Relaxed structures: Fm-3m LiI(100) on Fdd2 Ba3P4(110)

4 cells of LiI(100) on 1 of Ba3P4(110), with [001] along [001]; the film is strained by +3.6% and −1.7% in the plane and −0.3% along its normal. The learned potential PET-MAD placed the film on the substrate, for up to three pairs of terminations. DFT then relaxed up to 6 Å on each side of the interface, with the rest of the substrate held and the rest of the film rigid, and the same atoms of each slab alone.

The interface (24 Ba, 28 I, 28 Li and 32 P atoms), relaxed in r2SCAN+rVV10:
112
Lattice="6.1838 0 0 0 11.7431 0 0 0 56" pbc="T T F"
P 0.297 8.518 6.572
Ba 1.533 5.775 7.295
Ba 0.134 11.534 7.284
P 6.12 2.965 8.197
P 4.807 4.76 8.253
P 1.632 8.858 8.268
Ba 4.671 8.109 9.096
Ba 3.097 2.466 9.447
P 4.7 11.541 9.934
P 6.155 1.508 9.993
P 1.533 7.465 10.118
Ba 1.596 10.559 11.074
Ba 0.042 4.645 11.167
P 0.13 7.81 11.82
P 3.222 3.838 12.288
Ba 3.145 7.019 12.926
Ba 4.691 1.049 13.047
P 1.676 0.127 14.046
P 4.6 4.169 13.998
P 3.054 10.128 14.069
Ba 1.549 3.485 14.928
Ba 0.003 9.356 14.928
P 1.676 6.842 15.811
P 3.054 8.584 15.787
P 4.6 2.8 15.859
Ba 4.691 5.92 16.81
Ba 3.145 11.694 16.931
P 3.222 3.132 17.569
P 0.13 10.903 18.037
Ba 0.053 2.341 18.675
Ba 1.599 8.114 18.796
P 1.508 11.234 19.747
P 6.146 5.45 19.818
P 4.768 7.192 19.795
Ba 3.095 4.678 20.677
Ba 4.641 10.55 20.677
P 6.146 3.906 21.536
P 4.768 2.164 21.56
P 1.508 9.865 21.608
Ba 1.599 1.242 22.559
Ba 0.053 7.016 22.68
P 0.13 10.197 23.318
P 3.205 6.235 23.715
Ba 4.677 3.454 24.547
Ba 3.138 9.39 24.452
P 4.596 6.577 25.439
P 3.092 0.743 25.624
P 1.659 2.472 25.631
Ba 1.525 5.824 26.358
Ba 0.049 11.626 26.357
P 4.638 5.309 27.342
P 1.773 9.207 27.397
P 3.103 11.03 27.391
Ba 4.805 8.352 28.265
Ba 3.193 2.512 28.435
P 3.145 5.688 28.918
Li 1.97 7.872 29.651
I 0.127 1.138 29.907
Li 3.859 5.823 31.295
I 3.571 9.376 31.424
I 0.431 6.23 31.45
Li 0.527 3.437 31.667
Li 4.224 0.277 31.783
I 3.404 3.043 31.864
Li 0.525 6.356 34.403
Li 3.618 9.073 34.417
I 0.436 3.162 34.528
I 3.578 6.19 34.493
I 3.636 0.255 34.606
I 0.507 9.2 34.553
Li 3.621 3.279 34.694
Li 0.732 0.25 34.816
I 0.507 0.307 37.546
Li 3.599 0.307 37.546
Li 0.507 3.243 37.546
I 3.599 3.243 37.546
I 0.507 6.179 37.546
Li 3.599 6.179 37.546
Li 0.507 9.114 37.546
I 3.599 9.114 37.546
Li 0.507 0.307 40.522
I 3.599 0.307 40.522
I 0.507 3.243 40.522
Li 3.599 3.243 40.522
Li 0.507 6.179 40.522
I 3.599 6.179 40.522
I 0.507 9.114 40.522
Li 3.599 9.114 40.522
I 0.507 0.307 43.497
Li 3.599 0.307 43.497
Li 0.507 3.243 43.497
I 3.599 3.243 43.497
I 0.507 6.179 43.497
Li 3.599 6.179 43.497
Li 0.507 9.114 43.497
I 3.599 9.114 43.497
I 3.601 0.308 46.403
I 0.509 3.244 46.403
I 3.601 6.179 46.403
I 0.509 9.115 46.403
Li 0.53 0.315 46.531
Li 3.622 3.251 46.531
Li 0.53 6.187 46.531
Li 3.622 9.123 46.531
Li 3.604 0.312 49.192
Li 0.512 3.247 49.192
Li 3.604 6.183 49.192
Li 0.512 9.119 49.192
I 0.513 0.308 49.449
I 3.605 3.244 49.449
I 0.513 6.18 49.449
I 3.605 9.115 49.449

The strained slab of Fm-3m LiI(100) alone (28 I and 28 Li atoms), relaxed in r2SCAN+rVV10:
56
Lattice="6.1838 0 0 0 11.7431 0 0 0 32" pbc="T T F"
I 0.511 0.335 7.067
I 3.616 3.264 7.069
I 0.509 6.205 7.065
I 3.603 9.141 7.07
Li 3.778 0.311 7.344
Li 0.464 3.271 7.336
Li 3.79 6.197 7.343
Li 0.701 9.15 7.348
Li 0.571 0.337 9.988
Li 3.61 3.268 9.98
Li 0.535 6.211 9.976
Li 3.634 9.138 9.988
I 3.6 0.329 10.123
I 0.514 3.275 10.121
I 3.603 6.202 10.123
I 0.506 9.141 10.126
I 0.513 0.331 13.032
Li 3.605 0.331 13.032
Li 0.513 3.267 13.032
I 3.605 3.267 13.032
I 0.513 6.203 13.032
Li 3.605 6.203 13.032
Li 0.513 9.139 13.032
I 3.605 9.139 13.032
Li 0.513 0.331 16.007
I 3.605 0.331 16.007
I 0.513 3.267 16.007
Li 3.605 3.267 16.007
Li 0.513 6.203 16.007
I 3.605 6.203 16.007
I 0.513 9.139 16.007
Li 3.605 9.139 16.007
I 0.513 0.331 18.983
Li 3.605 0.331 18.983
Li 0.513 3.267 18.983
I 3.605 3.267 18.983
I 0.513 6.203 18.983
Li 3.605 6.203 18.983
Li 0.513 9.139 18.983
I 3.605 9.139 18.983
I 3.606 0.332 21.889
I 0.514 3.268 21.889
I 3.606 6.204 21.889
I 0.514 9.139 21.889
Li 0.535 0.339 22.016
Li 3.627 3.275 22.016
Li 0.535 6.211 22.016
Li 3.627 9.147 22.016
Li 3.61 0.336 24.677
Li 0.518 3.272 24.677
Li 3.61 6.207 24.677
Li 0.518 9.143 24.677
I 0.518 0.332 24.935
I 3.61 3.268 24.935
I 0.518 6.204 24.935
I 3.61 9.139 24.935
